Relaxed structures from a DFT study of the etch step (*Si)3SiH + CF3(g) → (*Si)3Si• + CHF3(g) (CF3• taking H) on Si(111), with one H on each top Si atom

They can include metastable forms, forms that only their symmetry keeps from distorting, and reference structures, such as a clean host or a free molecule. Many lattices were held, and may come from another functional. Learned potentials proposed many of the starting structures, and made any amorphous part.

A slab (1 C, 3 F, 18 H and 54 Si atoms, net moment 1 μB), relaxed in r2SCAN+rVV10 with the first 27 atoms held:
76
Lattice="11.531 0 0 -5.7655 9.9861 0 0 0 27.5" pbc="T T F"
H 1.922 1.11 6
H 5.765 1.11 6
H 9.609 1.11 6
H 0 4.438 6
H 3.844 4.438 6
H 7.687 4.438 6
H -1.922 7.767 6
H 1.922 7.767 6
H 5.766 7.767 6
Si 1.922 1.11 7.496
Si 5.765 1.11 7.496
Si 9.609 1.11 7.496
Si 0 4.438 7.496
Si 3.844 4.438 7.496
Si 7.687 4.438 7.496
Si -1.922 7.767 7.496
Si 1.922 7.767 7.496
Si 5.766 7.767 7.496
Si 0 0 8.28
Si 3.844 0 8.28
Si 7.687 0 8.28
Si -1.922 3.329 8.28
Si 1.922 3.329 8.28
Si 5.766 3.329 8.28
Si -3.844 6.657 8.28
Si 0 6.657 8.28
Si 3.844 6.657 8.28
Si 0 0.001 10.626
Si 3.845 0.002 10.629
Si 7.688 0 10.628
Si -1.922 3.328 10.628
Si 1.923 3.328 10.629
Si 5.765 3.328 10.629
Si -3.842 6.658 10.625
Si 0 6.658 10.628
Si 3.844 6.658 10.628
Si 0.001 2.219 11.414
Si 3.844 2.219 11.422
Si 7.688 2.219 11.413
Si -1.922 5.547 11.412
Si 1.922 5.547 11.413
Si 5.768 5.548 11.407
Si -3.842 8.876 11.408
Si 0.001 8.877 11.413
Si 3.845 8.877 11.412
Si 0.001 2.219 13.764
Si 3.844 2.217 13.778
Si 7.688 2.218 13.763
Si -1.921 5.547 13.76
Si 1.921 5.549 13.762
Si 5.772 5.55 13.753
Si -3.841 8.874 13.755
Si 0.001 8.876 13.763
Si 3.845 8.876 13.762
Si 1.919 1.102 14.524
Si 5.77 1.106 14.53
Si 9.611 1.109 14.524
Si 0 4.438 14.525
Si 3.85 4.447 14.512
Si 7.69 4.438 14.522
Si -1.92 7.766 14.522
Si 1.924 7.767 14.524
Si 5.769 7.767 14.519
H 1.905 1.076 16.017
H 5.783 1.1 16.024
H 9.61 1.108 16.019
H -0.012 4.446 16.019
H 7.684 4.441 16.017
H 3.866 4.48 16.01
H -1.924 7.767 16.017
H 1.925 7.766 16.02
H 5.773 7.763 16.014
F 3.783 2.26 17.793
F 1.876 3.319 17.754
C 3.146 3.372 18.123
F 3.255 3.615 19.416

A slab (1 C, 3 F, 18 H and 54 Si atoms, net moment 1 μB), relaxed in r2SCAN+rVV10 with the first 27 atoms held:
76
Lattice="11.531 0 0 -5.7655 9.9861 0 0 0 27.5" pbc="T T F"
H 1.922 1.11 6
H 5.765 1.11 6
H 9.609 1.11 6
H 0 4.438 6
H 3.844 4.438 6
H 7.687 4.438 6
H -1.922 7.767 6
H 1.922 7.767 6
H 5.766 7.767 6
Si 1.922 1.11 7.496
Si 5.765 1.11 7.496
Si 9.609 1.11 7.496
Si 0 4.438 7.496
Si 3.844 4.438 7.496
Si 7.687 4.438 7.496
Si -1.922 7.767 7.496
Si 1.922 7.767 7.496
Si 5.766 7.767 7.496
Si 0 0 8.28
Si 3.844 0 8.28
Si 7.687 0 8.28
Si -1.922 3.329 8.28
Si 1.922 3.329 8.28
Si 5.766 3.329 8.28
Si -3.844 6.657 8.28
Si 0 6.657 8.28
Si 3.844 6.657 8.28
Si 7.688 0 10.628
Si -1.922 3.328 10.628
Si 1.924 3.327 10.631
Si 5.765 3.328 10.632
Si -3.84 6.658 10.625
Si -0.004 6.659 10.625
Si 3.845 6.657 10.63
Si -5.765 9.985 10.626
Si -1.921 9.983 10.626
Si 0 2.218 11.41
Si 3.844 2.214 11.418
Si 7.688 2.218 11.414
Si -1.921 5.546 11.414
Si 1.918 5.549 11.407
Si 5.77 5.549 11.412
Si -3.842 8.875 11.41
Si 0.001 8.876 11.412
Si 3.845 8.876 11.413
Si 0 2.215 13.759
Si 3.848 2.208 13.779
Si 7.689 2.216 13.763
Si -1.922 5.548 13.764
Si 1.917 5.552 13.762
Si 5.779 5.553 13.768
Si -3.84 8.872 13.759
Si 0.002 8.876 13.761
Si 3.846 8.875 13.763
Si 3.848 4.441 14.435
Si 1.918 1.102 14.524
Si 5.775 1.103 14.535
Si 9.611 1.107 14.525
Si 0 4.433 14.52
Si 7.693 4.433 14.531
Si -1.918 7.766 14.526
Si 1.924 7.769 14.527
Si 5.769 7.771 14.528
H 1.899 1.087 16.018
H 5.79 1.089 16.027
H 9.615 1.109 16.02
H 0.002 4.43 16.017
H 7.696 4.434 16.026
H -1.92 7.768 16.02
H 1.922 7.767 16.021
H 5.773 7.773 16.023
H 2.315 3.583 17.089
F 3.937 2.507 17.578
C 2.833 3.17 17.96
F 2.042 2.317 18.623
F 3.2 4.146 18.798

A slab (1 C, 3 F, 18 H and 54 Si atoms, net moment 1 μB), relaxed in r2SCAN+rVV10 with the first 27 atoms held:
76
Lattice="11.531 0 0 -5.7655 9.9861 0 0 0 27.5" pbc="T T F"
H 1.922 1.11 6
H 5.765 1.11 6
H 9.609 1.11 6
H 0 4.438 6
H 3.844 4.438 6
H 7.687 4.438 6
H -1.922 7.767 6
H 1.922 7.767 6
H 5.766 7.767 6
Si 1.922 1.11 7.496
Si 5.765 1.11 7.496
Si 9.609 1.11 7.496
Si 0 4.438 7.496
Si 3.844 4.438 7.496
Si 7.687 4.438 7.496
Si -1.922 7.767 7.496
Si 1.922 7.767 7.496
Si 5.766 7.767 7.496
Si 0 0 8.28
Si 3.844 0 8.28
Si 7.687 0 8.28
Si -1.922 3.329 8.28
Si 1.922 3.329 8.28
Si 5.766 3.329 8.28
Si -3.844 6.657 8.28
Si 0 6.657 8.28
Si 3.844 6.657 8.28
Si 0 0.001 10.627
Si 3.845 0.001 10.628
Si 7.688 0 10.628
Si -1.922 3.328 10.628
Si 1.923 3.328 10.629
Si 5.766 3.327 10.629
Si -3.843 6.657 10.625
Si 0.002 6.658 10.629
Si 3.844 6.658 10.628
Si 0.001 2.219 11.415
Si 3.844 2.219 11.418
Si 7.688 2.218 11.415
Si -1.922 5.548 11.408
Si 1.924 5.547 11.416
Si 5.767 5.547 11.408
Si -3.843 8.875 11.408
Si 0.001 8.877 11.415
Si 3.845 8.877 11.413
Si 0 2.218 13.767
Si 3.846 2.218 13.771
Si 7.688 2.218 13.766
Si -1.924 5.549 13.755
Si 1.924 5.548 13.768
Si 5.771 5.549 13.755
Si -3.842 8.872 13.755
Si 0.002 8.876 13.765
Si 3.845 8.876 13.764
Si 1.922 1.102 14.519
Si 5.768 1.107 14.53
Si 9.61 1.108 14.527
Si -0.003 4.441 14.519
Si 3.852 4.441 14.52
Si 7.69 4.438 14.522
Si -1.921 7.766 14.521
Si 1.924 7.767 14.528
Si 5.768 7.766 14.521
H 1.92 1.07 16.013
H 5.769 1.107 16.026
H 9.612 1.108 16.022
H 7.69 4.443 16.017
H -0.031 4.456 16.013
H 3.88 4.459 16.014
H -1.926 7.763 16.017
H 1.925 7.767 16.023
H 5.772 7.764 16.016
C 1.921 3.332 17.688
F 0.832 2.702 18.094
F 3.012 2.703 18.091
F 1.922 4.589 18.094
